Relaxed structures: Cmc21 Mg2PN3(100) on P42/mnm TiO2(101)

1 cell of Mg2PN3(100) on 1 of TiO2(101), with [001] along [010]; the film is strained by −2.1% and −3.2% in the plane and +2.1% along its normal. The learned potential PET-MAD placed the film on the substrate, for up to three pairs of terminations. DFT then relaxed up to 6 Å on each side of the interface, with the rest of the substrate held and the rest of the film rigid, and the same atoms of each slab alone.

The interface (16 Mg, 24 N, 32 O, 8 P and 16 Ti atoms), relaxed in r2SCAN+rVV10:
96
Lattice="4.5875 0 0 0 5.4581 0 0 0 51.2" pbc="T T F"
O 0.961 1.795 6.596
O 1.33 4.523 6.597
Ti 0.228 0.342 7.401
Ti 2.066 3.07 7.401
O 3.197 1.435 8.04
O 3.683 4.165 8.042
O 0.923 0.213 9.073
O 1.37 2.943 9.074
Ti 2.401 1.361 9.753
Ti 4.48 4.089 9.751
O 3.674 2.569 10.542
O 3.206 5.298 10.543
O 1.404 1.347 11.511
O 0.891 4.076 11.513
Ti 0 2.554 12.279
Ti 2.294 5.283 12.279
O 3.689 0.998 13.035
O 3.192 3.727 13.035
O 0.898 2.507 14.008
O 1.396 5.237 14.008
Ti 0 0.952 14.765
Ti 2.294 3.681 14.765
O 3.192 2.125 15.521
O 3.689 4.854 15.521
O 0.898 0.905 16.494
O 1.396 3.634 16.494
Ti 2.294 2.078 17.25
Ti 0 4.807 17.25
O 3.192 0.522 18.007
O 3.689 3.251 18.007
O 1.396 2.032 18.98
O 0.898 4.761 18.98
Ti 2.294 0.476 19.736
Ti 0 3.205 19.736
O 3.73 1.619 20.461
O 3.16 4.353 20.479
O 1.442 0.454 21.486
O 0.845 3.198 21.486
Ti 0.015 1.6 22.195
Ti 2.302 4.315 22.228
O 3.069 2.642 22.835
O 3.788 5.418 22.877
O 0.778 1.635 24.017
O 1.544 4.364 24.049
Ti 0.014 5.349 24.616
Ti 2.415 2.516 24.653
O 3.847 3.702 24.975
O 3.023 0.942 25.218
Mg 2.486 5.051 26.548
Mg 0.131 3.17 26.629
N 2.179 3.026 26.835
N 0.147 5.206 26.796
P 0.359 0.497 28.203
N 2.001 0.743 28.243
N 4.252 2.014 28.203
P 2.596 2.271 28.209
N 2.288 3.032 29.6
N 4.58 5.192 29.578
Mg 0.179 3.173 29.837
Mg 2.486 5.041 29.845
Mg 0.184 0.439 31.525
Mg 2.477 2.316 31.529
N 2.291 0.307 31.774
N 4.583 2.447 31.775
P 0.325 3.209 33.159
N 1.973 3.476 33.158
N 4.268 4.738 33.16
P 2.618 5.005 33.159
N 2.289 0.31 34.541
N 4.584 2.444 34.541
Mg 0.191 0.434 34.79
Mg 2.485 2.321 34.788
Mg 0.191 3.162 36.476
Mg 2.484 5.05 36.478
N 2.291 3.037 36.723
N 4.583 5.176 36.725
P 0.325 0.48 38.108
N 1.973 0.747 38.108
N 4.268 2.009 38.11
P 2.618 2.276 38.108
N 2.289 3.039 39.491
N 4.584 5.173 39.491
Mg 0.191 3.164 39.74
Mg 2.485 5.05 39.738
Mg 0.189 0.434 41.42
Mg 2.482 2.32 41.422
N 2.294 0.302 41.669
N 4.586 2.453 41.67
N 1.982 3.484 43.047
N 4.277 4.73 43.048
P 0.331 3.195 43.074
P 2.625 5.02 43.075
N 2.317 0.304 44.476
N 0.024 2.454 44.476
Mg 0.223 0.452 44.608
Mg 2.516 2.309 44.608

The strained slab of Cmc21 Mg2PN3(100) alone (16 Mg, 24 N and 8 P atoms), relaxed in r2SCAN+rVV10:
48
Lattice="4.5875 0 0 0 5.4581 0 0 0 32" pbc="T T F"
Mg 0.233 3.158 7.022
Mg 2.527 5.015 7.022
N 2.329 3.004 7.144
N 0.035 5.168 7.144
P 0.342 0.452 8.552
N 1.993 0.73 8.581
N 4.287 1.985 8.581
P 2.636 2.263 8.552
N 2.302 3.006 9.954
N 0.008 5.166 9.954
Mg 0.194 3.146 10.212
Mg 2.488 5.026 10.211
Mg 0.194 0.418 11.894
Mg 2.488 2.296 11.893
N 2.303 0.287 12.142
N 0.007 2.427 12.143
P 0.336 3.189 13.527
N 1.985 3.455 13.526
N 4.279 4.718 13.528
P 2.63 4.984 13.527
N 2.3 0.29 14.909
N 0.008 2.424 14.909
Mg 0.203 0.414 15.158
Mg 2.496 2.3 15.156
Mg 0.202 3.142 16.843
Mg 2.496 5.03 16.846
N 2.303 3.016 17.091
N 0.007 5.156 17.092
P 0.336 0.46 18.476
N 1.985 0.726 18.475
N 4.279 1.989 18.477
P 2.63 2.255 18.476
N 2.3 3.019 19.859
N 0.008 5.153 19.858
Mg 0.203 3.143 20.107
Mg 2.496 5.029 20.105
Mg 0.2 0.414 21.788
Mg 2.493 2.3 21.789
N 2.305 0.282 22.037
N 0.01 2.433 22.038
P 0.343 3.175 23.441
N 1.994 3.464 23.415
N 4.288 4.71 23.416
P 2.637 4.999 23.443
N 2.329 0.284 24.844
N 0.036 2.434 24.844
Mg 0.234 0.431 24.975
Mg 2.527 2.288 24.976
